Relaxed structures: Fm-3m LuS(100) on Fm-3m SrO(100)

5 cells of LuS(100) on 5 of SrO(100), with [03-1] along [01-3]; the film is strained by −3.6% and −3.6% in the plane and +0.4% along its normal. The learned potential PET-MAD placed the film on the substrate, for up to three pairs of terminations. DFT then relaxed up to 6 Å on each side of the interface, with the rest of the substrate held and the rest of the film rigid, and the same atoms of each slab alone.

The interface (25 Lu, 35 O, 25 S and 35 Sr atoms), relaxed in r2SCAN+rVV10:
120
Lattice="3.6408 7.2816 0 -7.2816 3.6408 0 0 0 43.2" pbc="T T F"
Sr 0 0 6.663
O -1.821 1.816 6.734
Sr -3.641 3.641 6.663
Sr 0 3.641 6.663
O -5.462 5.457 6.734
O -1.822 5.457 6.734
O 1.819 5.457 6.734
Sr -3.641 7.282 6.663
Sr 0 7.282 6.663
O -1.822 9.098 6.734
O -0.001 0.001 9.214
Sr -1.82 1.822 9.213
O -3.642 3.642 9.214
O -0.001 3.642 9.214
Sr -5.461 5.463 9.213
Sr -1.82 5.463 9.213
Sr 1.821 5.463 9.213
O -3.642 7.283 9.214
O -0.001 7.283 9.214
Sr -1.82 9.104 9.213
Sr 0 0 11.795
O -1.82 1.82 11.795
Sr -3.641 3.641 11.795
Sr 0 3.641 11.795
O -5.461 5.461 11.795
O -1.82 5.461 11.795
O 1.82 5.461 11.795
Sr -3.641 7.282 11.795
Sr 0 7.282 11.795
O -1.82 9.102 11.795
O 0 0 14.369
Sr -1.82 1.82 14.369
O -3.641 3.641 14.369
O 0 3.641 14.369
Sr -5.461 5.461 14.369
Sr -1.82 5.461 14.369
Sr 1.82 5.461 14.369
O -3.641 7.282 14.369
O 0 7.282 14.369
Sr -1.82 9.102 14.369
Sr 0 0 16.943
O -1.82 1.82 16.943
Sr -3.641 3.641 16.943
Sr 0 3.641 16.943
O -5.461 5.461 16.943
O -1.82 5.461 16.943
O 1.82 5.461 16.943
Sr -3.641 7.282 16.943
Sr 0 7.282 16.943
O -1.82 9.102 16.943
Sr -1.829 1.811 19.519
Sr -5.461 5.46 19.459
Sr -1.812 5.468 19.519
Sr 1.812 5.468 19.519
O 0 7.28 19.502
Sr -1.812 9.092 19.518
O 0.037 3.603 19.562
O -7.246 3.677 19.562
O -3.678 3.676 19.562
O -3.677 7.243 19.562
O -1.831 1.833 21.939
O -1.811 5.444 21.939
O 1.835 5.468 21.94
O -1.836 9.089 21.938
Sr -3.585 3.589 22.118
Sr -0.056 3.688 22.119
Sr 3.591 7.223 22.118
Sr -3.592 7.335 22.119
Sr -0.001 7.279 22.145
O -5.463 5.455 22.738
Lu -5.464 5.449 24.786
S -0.731 2.17 25.312
S -2.917 5.082 25.312
S -0.004 7.266 25.305
S -5.101 7.994 25.313
S -2.188 10.181 25.311
Lu -3.273 2.532 25.772
Lu -0.375 4.719 25.773
Lu 2.543 6.895 25.772
Lu -2.551 7.638 25.773
Lu -0.741 2.17 28.092
Lu -2.908 5.08 28.093
Lu -0.004 7.266 28.131
Lu -5.1 8.003 28.093
Lu -2.19 10.17 28.092
S -5.466 5.446 28.171
S -3.292 2.539 28.307
S -0.357 4.711 28.308
S 2.55 6.913 28.307
S -2.559 7.619 28.307
S -0.732 2.169 30.908
Lu -3.281 2.533 30.908
Lu -0.368 4.717 30.908
S -2.917 5.082 30.908
Lu -5.465 5.446 30.908
Lu 2.544 6.902 30.908
S -0.004 7.266 30.908
Lu -2.553 7.63 30.908
S -5.101 7.994 30.908
S -2.189 10.179 30.908
S -3.282 2.532 33.547
S -0.369 4.716 33.547
S -5.466 5.444 33.547
S 2.544 6.901 33.547
S -2.553 7.629 33.547
Lu -0.732 2.167 33.628
Lu -2.917 5.079 33.628
Lu -0.004 7.264 33.628
Lu -5.101 7.992 33.628
Lu -2.188 10.176 33.628
Lu -3.281 2.53 36.117
Lu -0.368 4.715 36.117
Lu -5.465 5.443 36.117
Lu 2.545 6.899 36.117
Lu -2.552 7.628 36.117
S -0.732 2.167 36.513
S -2.916 5.079 36.513
S -0.003 7.264 36.513
S -5.101 7.992 36.513
S -2.188 10.177 36.513

The strained slab of Fm-3m LuS(100) alone (25 Lu and 25 S atoms), relaxed in r2SCAN+rVV10:
50
Lattice="3.6408 7.2816 0 -7.2816 3.6408 0 0 0 25.6" pbc="T T F"
S -0.735 2.166 7.163
S -2.919 5.078 7.163
S -0.006 7.263 7.163
S -5.104 7.991 7.163
S -2.191 10.175 7.163
Lu -3.283 2.53 7.632
Lu -0.371 4.714 7.632
Lu -5.468 5.443 7.632
Lu 2.542 6.899 7.632
Lu -2.555 7.627 7.632
Lu -0.735 2.166 9.981
Lu -2.919 5.079 9.981
Lu -0.007 7.263 9.981
Lu -5.104 7.991 9.981
Lu -2.191 10.176 9.981
S -3.283 2.53 10.187
S -0.371 4.715 10.187
S -5.468 5.443 10.187
S 2.542 6.899 10.187
S -2.555 7.627 10.187
S -0.735 2.167 12.802
Lu -3.284 2.531 12.802
Lu -0.371 4.716 12.802
S -2.919 5.08 12.802
Lu -5.468 5.444 12.802
Lu 2.542 6.9 12.802
S -0.007 7.264 12.802
Lu -2.555 7.628 12.802
S -5.104 7.992 12.802
S -2.191 10.177 12.802
S -3.284 2.53 15.44
S -0.372 4.715 15.44
S -5.469 5.443 15.44
S 2.541 6.899 15.44
S -2.556 7.627 15.44
Lu -0.735 2.165 15.522
Lu -2.919 5.078 15.522
Lu -0.006 7.262 15.522
Lu -5.104 7.99 15.522
Lu -2.191 10.175 15.522
Lu -3.283 2.529 18.011
Lu -0.37 4.713 18.011
Lu -5.468 5.441 18.011
Lu 2.542 6.898 18.011
Lu -2.555 7.626 18.011
S -0.734 2.165 18.407
S -2.919 5.078 18.407
S -0.006 7.262 18.407
S -5.103 7.99 18.407
S -2.191 10.175 18.407
